Relaxed structures: Cu3TaS3Te

In Cu3TaS3Te, one Cu atom in 12 was replaced by Mn, Co or Zn. All runs used one cell of 32 atoms, in which the atoms and the lattice relaxed.

Cu3TaS3Te (R3m), relaxed in SG4 (VASP):
{"group": "R3m", "cell": {"a": 7.974, "c": 9.24}, "sites": [["Cu", "9b", 0.0076, 0.5038, 0.6666], ["S", "9b", 0.1769, 0.3538, 0.7507], ["Ta", "3a", 0, 0, 0.1709], ["Te", "3a", 0, 0, 0.4564]]}

Cu3TaS3Te (R3m), relaxed in r2SCAN+rVV10 (our DFT code):
{"group": "R3m", "cell": {"a": 7.996, "c": 9.313}, "sites": [["Cu", "9b", 0.0073, 0.5036, 0.6664], ["S", "9b", 0.1771, 0.3543, 0.7516], ["Ta", "3a", 0, 0, 0.1708], ["Te", "3a", 0, 0, 0.4545]]}

Mn substituting for Cu in Cu3TaS3Te (R3m), 1 in 12, spin-polarized, relaxed in r2SCAN (our DFT code):
32
Lattice="0.0151 -0.0087 -9.4004 -0.0276 9.331 3.1422 8.0947 4.6416 -3.1422" pbc="T T T"
Mn 6.06 5.816 -9.449
S 1.896 1.073 -8.6
S 4.004 4.807 -8.567
S 5.906 8.102 -8.567
Ta 4.026 6.99 -7.78
Cu 1.973 8.176 -6.262
Cu 4.047 4.606 -6.249
Cu 6.102 8.165 -6.249
S 2.176 3.398 -5.456
S 5.923 3.391 -5.473
S -0.009 7.153 -5.458
S 6.212 10.389 -5.456
Te 4.033 6.987 -5.141
Ta 4.051 2.317 -4.667
Ta -0.008 9.32 -4.661
Cu 1.979 3.519 -3.134
Cu -0.003 6.933 -3.137
Cu 2.062 10.509 -3.137
Cu 6.009 10.499 -3.134
S 6.221 5.723 -2.418
S -0.003 2.506 -2.331
S 1.867 5.74 -2.32
S 4.03 9.486 -2.32
Te 4.048 2.327 -2.025
Te 0.032 9.297 -1.987
Te 8.076 9.304 -2.025
Ta -0.009 4.664 -1.524
Cu 0.015 2.28 -0.014
Cu 2.04 5.864 0.005
Cu 4.009 9.273 0.005
Cu 6.1 12.819 -0.014
S 2.145 8.077 0.819

Mn substituting for Cu in Cu3TaS3Te (R3m), 1 in 12, spin-polarized, relaxed in PBEsol (our DFT code):
32
Lattice="0.0048 -0.0028 -9.2354 -0.0111 9.2137 3.0813 7.9848 4.5972 -3.0813" pbc="T T T"
Ta 7.988 4.596 -10.739
Mn 5.932 5.782 -9.243
S 1.874 1.078 -8.462
S 3.972 4.718 -8.45
S 5.873 8.012 -8.45
S 7.977 11.649 -8.462
Ta 3.988 6.905 -7.654
Cu 1.941 8.087 -6.158
Cu 3.994 4.55 -6.149
Cu 6.031 8.077 -6.149
S 2.123 3.377 -5.379
S 5.864 3.375 -5.382
S 6.111 10.284 -5.379
Te 3.983 6.908 -5.019
Cu 1.948 3.478 -3.078
Cu -0.003 6.85 -3.083
Cu 2.04 10.389 -3.083
Cu 5.936 10.385 -3.078
S -0.002 2.448 -2.301
S 1.868 5.683 -2.303
S 6.105 5.683 -2.35
S 3.986 9.352 -2.303
Te 3.991 2.297 -1.944
Te 0.021 9.195 -1.92
Ta -0.003 4.607 -1.498
Ta 3.982 11.51 -1.498
Cu 0.004 2.252 -0.001
Cu 2.037 5.784 -0.001
Cu 3.984 9.155 -0.001
Cu 6.025 12.681 -0.001
S 2.115 7.986 0.776
Te -0.005 4.609 1.138

Mn substituting for Cu in Cu3TaS3Te (R3m), 1 in 12, spin-polarized, relaxed in r2SCAN+rVV10 (our DFT code):
32
Lattice="0.013 -0.0075 -9.3411 -0.0253 9.2412 3.1212 8.0158 4.5987 -3.1212" pbc="T T T"
Mn 5.986 5.771 -9.382
S 1.894 1.075 -8.551
S 3.964 4.734 -8.52
S 5.873 8.04 -8.52
Ta 3.991 6.923 -7.732
Cu 4.007 4.562 -6.211
Cu 1.952 8.1 -6.224
Cu 6.043 8.088 -6.211
S 2.135 3.378 -5.427
S 5.884 3.371 -5.443
S -0.009 7.064 -5.43
S 6.132 10.302 -5.427
Te 3.993 6.921 -5.091
Ta 4.011 2.296 -4.635
Ta -0.009 9.232 -4.631
Cu 1.959 3.487 -3.115
Cu -0.004 6.866 -3.12
Cu 2.042 10.41 -3.12
Cu 5.95 10.4 -3.115
S 6.141 5.681 -2.407
S -0.003 2.46 -2.322
S 1.869 5.696 -2.312
S 3.991 9.373 -2.312
Te 4.008 2.305 -1.992
Te 0.031 9.209 -1.958
Te 7.998 9.216 -1.992
Ta -0.008 4.62 -1.514
Cu 0.016 2.258 -0.014
Cu 2.024 5.807 0.003
Cu 3.974 9.184 0.003
Cu 6.043 12.697 -0.014
S 2.109 8.009 0.807

Co substituting for Cu in Cu3TaS3Te (R3m), 1 in 12, spin-polarized, relaxed in r2SCAN (our DFT code):
32
Lattice="0.0025 -0.0014 -9.4027 0.0169 9.3036 3.1357 8.0487 4.6664 -3.1357" pbc="T T T"
Ta 8.046 4.668 -10.927
Co 5.898 5.908 -9.54
S 4.055 4.817 -8.612
S 5.921 8.05 -8.612
Te 7.954 4.721 -8.289
Ta 4.057 6.971 -7.775
Cu 4.039 4.594 -6.273
Cu 6.106 8.175 -6.273
Cu 2.019 1.196 -6.24
Cu 1.996 8.161 -6.243
Cu 8.039 11.624 -6.24
S 2.158 3.419 -5.457
S 6.183 10.391 -5.457
S 0.029 7.135 -5.435
S 1.901 10.378 -5.435
Te 4.06 6.969 -5.137
Cu 1.989 3.544 -3.135
Cu 5.991 10.475 -3.135
S 6.189 5.74 -2.396
S 0.032 2.501 -2.329
S 1.878 5.762 -2.319
S 4.014 9.463 -2.319
S 5.915 12.691 -2.329
Ta 0.016 4.66 -1.525
Ta 4.038 11.626 -1.525
Cu 0.048 2.278 -0.013
Cu 2.08 5.853 0
Cu 4.037 9.242 0
Cu 6.117 12.789 -0.013
S 2.177 8.057 0.838
Te 0.022 4.65 1.116
Te 4.05 11.626 1.116

Co substituting for Cu in Cu3TaS3Te (R3m), 1 in 12, spin-polarized, relaxed in PBEsol (our DFT code):
32
Lattice="0.0022 -0.0013 -9.2495 0.0209 9.1788 3.0844 7.9386 4.6075 -3.0844" pbc="T T T"
Ta 7.936 4.609 -10.747
Co 5.835 5.822 -9.349
S 4.043 4.738 -8.504
S 5.878 7.915 -8.504
Te 7.812 4.68 -8.117
Ta 4.001 6.881 -7.644
Cu 3.988 4.53 -6.179
Cu 6.03 8.068 -6.179
Cu 1.991 1.186 -6.139
Cu 1.965 8.057 -6.149
Cu 7.928 11.469 -6.139
S 2.108 3.39 -5.387
S 0.026 7.014 -5.366
S 1.898 10.257 -5.366
S 6.077 10.266 -5.387
Te 4.004 6.879 -5.012
Cu 1.956 3.494 -3.085
Cu 5.912 10.345 -3.085
S 0.028 2.437 -2.3
S 1.875 5.698 -2.302
S 6.064 5.69 -2.311
S 3.962 9.314 -2.302
S 5.863 12.544 -2.3
Ta 0.018 4.597 -1.498
Ta 3.988 11.472 -1.498
Cu 0.026 2.245 -0.002
Cu 2.071 5.771 -0.007
Cu 3.998 9.107 -0.007
Cu 6.029 12.641 -0.002
S 2.126 7.963 0.797
Te 0.033 4.592 1.137
Te 3.999 11.462 1.137

Co substituting for Cu in Cu3TaS3Te (R3m), 1 in 12, spin-polarized, relaxed in r2SCAN+rVV10 (our DFT code):
32
Lattice="0.0025 -0.0015 -9.3482 0.017 9.2143 3.1175 7.9713 4.6219 -3.1175" pbc="T T T"
Ta 7.969 4.623 -10.861
Co 5.839 5.853 -9.49
S 4.015 4.749 -8.568
S 5.883 7.985 -8.568
Te 7.873 4.678 -8.223
Ta 4.018 6.904 -7.728
Cu 1.998 1.185 -6.203
Cu 4.001 4.548 -6.24
Cu 1.978 8.082 -6.206
Cu 6.05 8.097 -6.24
Cu 7.961 11.513 -6.203
S 2.119 3.399 -5.431
S 0.03 7.043 -5.407
S 1.904 10.288 -5.407
S 6.104 10.302 -5.431
Te 4.023 6.902 -5.089
Cu 1.972 3.515 -3.119
Cu 5.93 10.371 -3.119
S 6.112 5.695 -2.392
S 0.034 2.456 -2.321
S 1.879 5.721 -2.309
S 3.973 9.349 -2.309
S 5.878 12.578 -2.321
Ta 0.017 4.616 -1.514
Ta 3.999 11.514 -1.514
Cu 0.05 2.254 -0.015
Cu 2.06 5.798 0
Cu 3.997 9.153 0
Cu 6.061 12.666 -0.015
S 2.135 7.991 0.829
Te 0.021 4.605 1.128
Te 4.011 11.515 1.128

Zn substituting for Cu in Cu3TaS3Te (R3m), 1 in 12, relaxed in r2SCAN (our DFT code):
32
Lattice="-0.0238 0.0137 -9.4071 0.0199 9.3254 3.1219 8.0661 4.68 -3.1219" pbc="T T T"
Ta 8.009 4.713 -10.902
Zn 6.051 5.843 -9.365
S 1.829 1.109 -8.578
S 3.999 4.872 -8.585
S 5.866 8.106 -8.585
S 8.04 11.867 -8.578
Ta 3.964 7.048 -7.756
Cu 4.045 4.639 -6.259
Cu 6.091 8.182 -6.259
Cu 1.946 8.213 -6.241
S 2.166 3.43 -5.47
S 6.198 10.415 -5.47
Te 4.031 7.01 -5.124
Cu 6.094 3.541 -3.159
Cu 0.003 6.938 -3.154
Cu 8.067 6.957 -3.159
Cu 2.079 10.534 -3.154
Cu 1.981 3.531 -3.147
Cu 6.018 10.524 -3.147
S 6.183 5.767 -2.462
S 0.006 2.501 -2.347
S 1.88 5.754 -2.338
S 4.043 9.5 -2.338
S 5.923 12.75 -2.347
Te 0.143 9.254 -1.957
Ta 0.01 4.664 -1.548
Ta 4.052 11.665 -1.548
Cu 2.054 5.898 -0.017
Cu 4.005 9.278 -0.017
S 2.134 8.105 0.811
Te 0.015 4.659 1.097
Te 4.059 11.663 1.097

Zn substituting for Cu in Cu3TaS3Te (R3m), 1 in 12, relaxed in PBEsol (our DFT code):
32
Lattice="-0.0191 0.011 -9.2546 0.0172 9.2147 3.0738 7.9716 4.6223 -3.0738" pbc="T T T"
Ta 7.925 4.649 -10.733
Zn 5.978 5.773 -9.201
S 1.837 1.101 -8.46
S 3.938 4.783 -8.458
S 5.816 8.035 -8.458
S 7.954 11.696 -8.46
Ta 3.923 6.96 -7.631
Cu 2.041 1.198 -6.18
Cu 3.997 4.577 -6.158
Cu 6.023 8.086 -6.158
Cu 7.972 11.471 -6.18
Cu 1.926 8.112 -6.141
S 2.12 3.4 -5.397
S 6.104 10.301 -5.397
Te 3.991 6.92 -5.003
Cu 1.955 3.491 -3.093
Cu 5.943 10.398 -3.093
S 6.096 5.705 -2.429
S 0.006 2.446 -2.322
S 1.875 5.699 -2.313
S 3.991 9.363 -2.313
S 5.874 12.609 -2.322
Te 0.146 9.14 -1.893
Ta 0.009 4.607 -1.519
Ta 4.003 11.526 -1.519
Cu 0.006 2.246 -0.032
Cu 2.027 5.828 -0.012
Cu 3.955 9.168 -0.012
Cu 6.047 12.709 -0.032
S 2.087 8.02 0.78
Te 0.012 4.6 1.121
Te 4.011 11.527 1.121

Zn substituting for Cu in Cu3TaS3Te (R3m), 1 in 12, relaxed in SG4 (VASP):
32
Lattice="-0.0176 0.0101 -9.273 0.0157 9.2084 3.0808 7.9669 4.6178 -3.0808" pbc="T T T"
Ta 7.924 4.642 -10.755
Zn 5.976 5.767 -9.215
S 1.84 1.101 -8.478
S 3.936 4.775 -8.475
S 5.815 8.03 -8.475
S 7.949 11.682 -8.478
Ta 3.922 6.953 -7.646
Cu 2.04 1.198 -6.195
Cu 3.998 4.574 -6.171
Cu 1.927 8.105 -6.151
Cu 6.02 8.077 -6.171
Cu 7.965 11.461 -6.195
S 2.118 3.399 -5.407
S 6.098 10.292 -5.407
Te 3.989 6.914 -5.015
Cu 1.954 3.487 -3.1
Cu 5.94 10.391 -3.1
S 6.089 5.702 -2.424
S 0.006 2.44 -2.324
S 1.875 5.696 -2.318
S 3.987 9.354 -2.318
S 5.872 12.601 -2.324
Te 0.146 9.133 -1.899
Ta 0.008 4.603 -1.522
Ta 4 11.517 -1.522
Cu 0.004 2.245 -0.03
Cu 2.025 5.825 -0.014
Cu 3.95 9.16 -0.014
Cu 6.04 12.7 -0.03
S 2.082 8.015 0.785
Te 0.012 4.597 1.121
Te 4.007 11.517 1.121

Zn substituting for Cu in Cu3TaS3Te (R3m), 1 in 12, relaxed in r2SCAN+rVV10 (our DFT code):
32
Lattice="-0.0245 0.0142 -9.344 0.0197 9.2351 3.1004 7.988 4.6346 -3.1004" pbc="T T T"
Ta 7.941 4.662 -10.833
Zn 5.986 5.79 -9.305
S 1.836 1.11 -8.532
S 3.954 4.797 -8.535
S 5.83 8.047 -8.535
S 7.965 11.725 -8.532
Ta 3.93 6.977 -7.707
Cu 2.038 1.201 -6.239
Cu 4.006 4.593 -6.22
Cu 1.933 8.131 -6.205
Cu 6.033 8.104 -6.22
Cu 7.987 11.505 -6.239
S 2.123 3.41 -5.439
S 6.116 10.326 -5.439
Te 3.995 6.94 -5.073
Cu 1.959 3.497 -3.125
Cu 6.035 3.504 -3.13
Cu 5.958 10.424 -3.125
S 6.103 5.723 -2.428
S 0.004 2.454 -2.333
S 1.878 5.711 -2.329
S 4.001 9.388 -2.329
S 5.885 12.639 -2.333
Te 0.129 9.172 -1.932
Ta 0.007 4.619 -1.535
Ta 4.011 11.554 -1.535
Cu 0.003 2.257 -0.03
Cu 2.035 5.839 -0.019
Cu 3.968 9.188 -0.019
S 2.097 8.036 0.797
Te 0.015 4.616 1.111
Te 4.018 11.549 1.111
